Relaxed structures from a DFT study of CH2NCCH adsorbed on Al/Co-terminated CoAl(110)

They can include metastable forms and reference structures, such as a clean host or a free molecule. Learned potentials proposed many of the starting structures, and made any amorphous part.

A slab (Al32C3Co32H3N), relaxed in rev-vdW-DF2 with the first 32 atoms held:
71
Lattice="9.8332 0 0 -3.2777 9.2708 0 0 0 22.5" pbc="T T F"
Al 0 0 6
Co 2.458 0 6
Al 4.917 0 6
Co 7.375 0 6
Co -0.819 2.318 6
Al 1.639 2.318 6
Co 4.097 2.318 6
Al 6.555 2.318 6
Al -1.639 4.635 6
Co 0.819 4.635 6
Al 3.278 4.635 6
Co 5.736 4.635 6
Co -2.458 6.953 6
Al 0 6.953 6
Co 2.458 6.953 6
Al 4.917 6.953 6
Co 0.819 1.159 8.007
Al 3.278 1.159 8.007
Co 5.736 1.159 8.007
Al 8.194 1.159 8.007
Al 0 3.477 8.007
Co 2.458 3.477 8.007
Al 4.917 3.477 8.007
Co 7.375 3.477 8.007
Co -0.819 5.794 8.007
Al 1.639 5.794 8.007
Co 4.097 5.794 8.007
Al 6.555 5.794 8.007
Al -1.639 8.112 8.007
Co 0.819 8.112 8.007
Al 3.278 8.112 8.007
Co 5.736 8.112 8.007
Co 7.368 0.015 10.017
Al 9.83 0.001 10.026
Co -0.813 2.319 9.998
Al 1.639 2.312 10.003
Co 4.087 2.313 10.027
Al 6.556 2.32 10.019
Al -1.64 4.648 10.008
Co 0.834 4.621 10.012
Al 3.277 4.636 10.031
Co 5.732 4.641 9.993
Al -0.004 6.942 9.985
Co 2.464 6.944 9.996
Al 4.916 6.959 10.016
Co 7.369 6.964 9.998
Co -0.827 9.267 10.002
Al 1.659 9.264 10.034
Co 7.396 3.49 11.914
Co -0.801 5.825 11.927
Co 0.805 8.006 11.911
Co 0.871 1.222 12.005
Co 5.793 1.221 12.032
Co 2.421 3.413 12.031
Co 4.121 5.809 11.951
Co 5.727 8.112 11.951
Al 3.387 0.992 12.064
Al 8.246 1.176 12.122
Al -0.05 3.533 12.119
Al 4.918 3.495 12.068
Al 1.656 5.759 12.136
Al 6.582 5.8 12.131
Al 3.262 8.117 12.115
Al -1.656 8.125 12.152
C 1.279 2.439 13.506
C 2.684 2.375 13.575
C 5.005 1.949 13.87
N 3.619 1.657 14.145
H 5.273 2.941 14.296
H 5.661 1.217 14.365
H 0.716 2.775 14.393

A slab (Al32C3Co32H3N), relaxed in rev-vdW-DF2 with the first 32 atoms held:
71
Lattice="9.8332 0 0 -3.2777 9.2708 0 0 0 22.5" pbc="T T F"
Al 0 0 6
Co 2.458 0 6
Al 4.917 0 6
Co 7.375 0 6
Co -0.819 2.318 6
Al 1.639 2.318 6
Co 4.097 2.318 6
Al 6.555 2.318 6
Al -1.639 4.635 6
Co 0.819 4.635 6
Al 3.278 4.635 6
Co 5.736 4.635 6
Co -2.458 6.953 6
Al 0 6.953 6
Co 2.458 6.953 6
Al 4.917 6.953 6
Co 0.819 1.159 8.007
Al 3.278 1.159 8.007
Co 5.736 1.159 8.007
Al 8.194 1.159 8.007
Al 0 3.477 8.007
Co 2.458 3.477 8.007
Al 4.917 3.477 8.007
Co 7.375 3.477 8.007
Co -0.819 5.794 8.007
Al 1.639 5.794 8.007
Co 4.097 5.794 8.007
Al 6.555 5.794 8.007
Al -1.639 8.112 8.007
Co 0.819 8.112 8.007
Al 3.278 8.112 8.007
Co 5.736 8.112 8.007
Al 0.016 0.003 10.033
Co 7.38 0.009 9.991
Al 1.668 2.288 9.999
Co 4.099 2.33 10.018
Al 6.552 2.328 10.035
Co 8.988 2.303 9.975
Co 0.828 4.646 9.984
Al 3.281 4.629 10.036
Co 5.737 4.639 10.02
Al 8.179 4.646 9.995
Co -2.449 6.948 10.025
Al -0.005 6.945 10.042
Co 2.455 6.952 9.99
Al 4.91 6.965 10.015
Co -0.813 9.254 10.009
Al 1.651 9.267 10.018
Al 0.059 3.388 11.827
Co 4.092 5.798 11.94
Co 5.753 8.133 11.944
Co 0.901 1.186 12.026
Co 5.77 1.16 11.954
Co 2.453 3.405 12.047
Co 7.453 3.554 12.039
Co 0.843 8.095 11.957
Al 3.354 1.11 12.093
Al 8.217 1.153 12.118
Al 4.94 3.483 12.144
Co -0.839 5.653 12.059
Al 1.649 5.791 12.076
Al 6.494 5.852 12.124
Al -1.624 8.088 12.148
Al 3.298 8.116 12.125
C -0.883 4.192 13.476
C 7.768 4.914 13.534
C 1.046 2.758 13.683
H 2.004 3.494 13.712
N -0.098 3.409 14.203
H 1.35 1.937 14.344
H 7.3 5.242 14.471

A slab (Al32C3Co32H3N), relaxed in rev-vdW-DF2 with the first 32 atoms held:
71
Lattice="9.8332 0 0 -3.2777 9.2708 0 0 0 22.5" pbc="T T F"
Al 0 0 6
Co 2.458 0 6
Al 4.917 0 6
Co 7.375 0 6
Co -0.819 2.318 6
Al 1.639 2.318 6
Co 4.097 2.318 6
Al 6.555 2.318 6
Al -1.639 4.635 6
Co 0.819 4.635 6
Al 3.278 4.635 6
Co 5.736 4.635 6
Co -2.458 6.953 6
Al 0 6.953 6
Co 2.458 6.953 6
Al 4.917 6.953 6
Co 0.819 1.159 8.007
Al 3.278 1.159 8.007
Co 5.736 1.159 8.007
Al 8.194 1.159 8.007
Al 0 3.477 8.007
Co 2.458 3.477 8.007
Al 4.917 3.477 8.007
Co 7.375 3.477 8.007
Co -0.819 5.794 8.007
Al 1.639 5.794 8.007
Co 4.097 5.794 8.007
Al 6.555 5.794 8.007
Al -1.639 8.112 8.007
Co 0.819 8.112 8.007
Al 3.278 8.112 8.007
Co 5.736 8.112 8.007
Al 0 0 10.013
Co 2.45 0.015 9.996
Al 4.916 0 9.984
Co -0.805 2.314 9.993
Co 4.087 2.325 10.014
Al 6.575 2.304 10.012
Co 0.83 4.629 10.014
Al 3.274 4.635 10.015
Co 5.72 4.645 10.017
Al 8.192 4.636 9.986
Co 2.47 6.946 10.015
Al -0.02 6.968 10.013
Co 7.359 6.955 9.996
Co 4.105 9.258 9.994
Al 1.644 2.325 10.056
Al 4.912 6.949 10.054
Co 5.721 1.089 11.915
Co 7.435 3.511 11.915
Co -0.877 5.761 11.918
Co 0.832 8.182 11.914
Co 0.801 1.129 11.962
Al 5.054 3.374 12.043
Al 1.51 5.891 12.039
Co 5.757 8.141 11.961
Al 3.26 1.189 12.143
Al 8.167 1.177 12.136
Al 0.027 3.463 12.122
Co 2.523 3.59 12.091
Co 4.022 5.694 12.078
Al 6.526 5.8 12.141
Al -1.613 8.094 12.135
Al 3.295 8.091 12.138
C 3.857 4.243 13.466
C 2.751 5.069 13.559
H 4.383 3.897 14.369
N 2.252 5.575 14.748
H 0.416 4.571 14.76
C 1.113 5.283 15.239
H 0.809 5.755 16.179

A slab (Al32C3Co32H3N), relaxed in rev-vdW-DF2 with the first 32 atoms held:
71
Lattice="9.8332 0 0 -3.2777 9.2708 0 0 0 22.5" pbc="T T F"
Al 0 0 6
Co 2.458 0 6
Al 4.917 0 6
Co 7.375 0 6
Co -0.819 2.318 6
Al 1.639 2.318 6
Co 4.097 2.318 6
Al 6.555 2.318 6
Al -1.639 4.635 6
Co 0.819 4.635 6
Al 3.278 4.635 6
Co 5.736 4.635 6
Co -2.458 6.953 6
Al 0 6.953 6
Co 2.458 6.953 6
Al 4.917 6.953 6
Co 0.819 1.159 8.007
Al 3.278 1.159 8.007
Co 5.736 1.159 8.007
Al 8.194 1.159 8.007
Al 0 3.477 8.007
Co 2.458 3.477 8.007
Al 4.917 3.477 8.007
Co 7.375 3.477 8.007
Co -0.819 5.794 8.007
Al 1.639 5.794 8.007
Co 4.097 5.794 8.007
Al 6.555 5.794 8.007
Al -1.639 8.112 8.007
Co 0.819 8.112 8.007
Al 3.278 8.112 8.007
Co 5.736 8.112 8.007
Co 2.462 0.004 9.99
Al 4.925 0.007 10.003
Al 1.652 2.321 10.005
Co 4.105 2.316 9.997
Al 6.561 2.319 10.048
Co 9.005 2.324 10.008
Al 3.262 4.63 9.986
Co 5.732 4.619 9.993
Al 8.182 4.624 10.012
Co 0.782 4.66 10.033
Co -2.44 6.937 10.013
Al 0.003 6.963 10.037
Co 2.451 6.957 9.993
Al 4.904 6.966 10.022
Al -3.277 9.268 10.012
Co 4.117 9.266 10.018
Co 5.721 1.131 11.949
Co 0.822 1.173 11.917
Co 2.475 3.508 11.931
Co 4.016 5.747 11.905
Co 0.856 8.163 11.935
Al 6.387 5.791 11.982
Co 5.756 8.145 12.014
Al 8.183 1.171 12.117
Al 0.08 3.418 12.051
Al 4.908 3.45 12.133
Co 7.416 3.543 12.071
Co -0.869 5.779 12.077
Al 1.635 5.816 12.128
Al 3.292 8.098 12.136
Al -1.604 8.194 12.057
Al 3.271 1.194 12.162
C -2.016 6.476 13.435
C 6.741 7.344 13.529
C -1.285 4.319 13.73
H 7.474 3.887 13.838
N -1.134 5.678 14.086
H -0.57 3.701 14.301
H 6.316 7.524 14.528

A slab (Al32C3Co32H3N), relaxed in rev-vdW-DF2 with the first 32 atoms held:
71
Lattice="9.8332 0 0 -3.2777 9.2708 0 0 0 22.5" pbc="T T F"
Al 0 0 6
Co 2.458 0 6
Al 4.917 0 6
Co 7.375 0 6
Co -0.819 2.318 6
Al 1.639 2.318 6
Co 4.097 2.318 6
Al 6.555 2.318 6
Al -1.639 4.635 6
Co 0.819 4.635 6
Al 3.278 4.635 6
Co 5.736 4.635 6
Co -2.458 6.953 6
Al 0 6.953 6
Co 2.458 6.953 6
Al 4.917 6.953 6
Co 0.819 1.159 8.007
Al 3.278 1.159 8.007
Co 5.736 1.159 8.007
Al 8.194 1.159 8.007
Al 0 3.477 8.007
Co 2.458 3.477 8.007
Al 4.917 3.477 8.007
Co 7.375 3.477 8.007
Co -0.819 5.794 8.007
Al 1.639 5.794 8.007
Co 4.097 5.794 8.007
Al 6.555 5.794 8.007
Al -1.639 8.112 8.007
Co 0.819 8.112 8.007
Al 3.278 8.112 8.007
Co 5.736 8.112 8.007
Al 4.916 0 10.013
Co 7.366 0.013 9.993
Al 1.659 2.304 10.013
Co 4.114 2.315 9.996
Co 9.004 2.325 10.014
Al -1.638 4.632 10.015
Co 0.809 4.644 10.015
Al 3.278 4.635 9.984
Co 5.746 4.628 10.014
Co -2.444 6.942 10.017
Co 2.443 6.957 9.995
Al 4.897 6.967 10.012
Al -3.277 9.269 9.986
Co -0.812 9.257 9.996
Al 6.56 2.325 10.056
Al -0.003 6.948 10.055
Co 0.806 1.093 11.918
Co 2.519 3.511 11.914
Co 4.036 5.757 11.915
Co 5.748 8.18 11.915
Co 5.714 1.132 11.962
Al 0.134 3.387 12.04
Al 6.413 5.89 12.042
Co 0.839 8.141 11.961
Al 3.251 1.177 12.135
Al 8.172 1.18 12.121
Al 4.95 3.47 12.143
Co 7.458 3.575 12.09
Co -0.889 5.689 12.079
Al 1.613 5.803 12.139
Al -1.624 8.086 12.141
Al 3.304 8.093 12.136
C 7.631 5.052 13.466
C -1.058 4.279 13.559
H 7.129 5.433 14.368
H 9.034 1.913 14.764
N -0.423 3.97 14.751
C -0.345 2.798 15.244
H 0.192 2.66 16.187
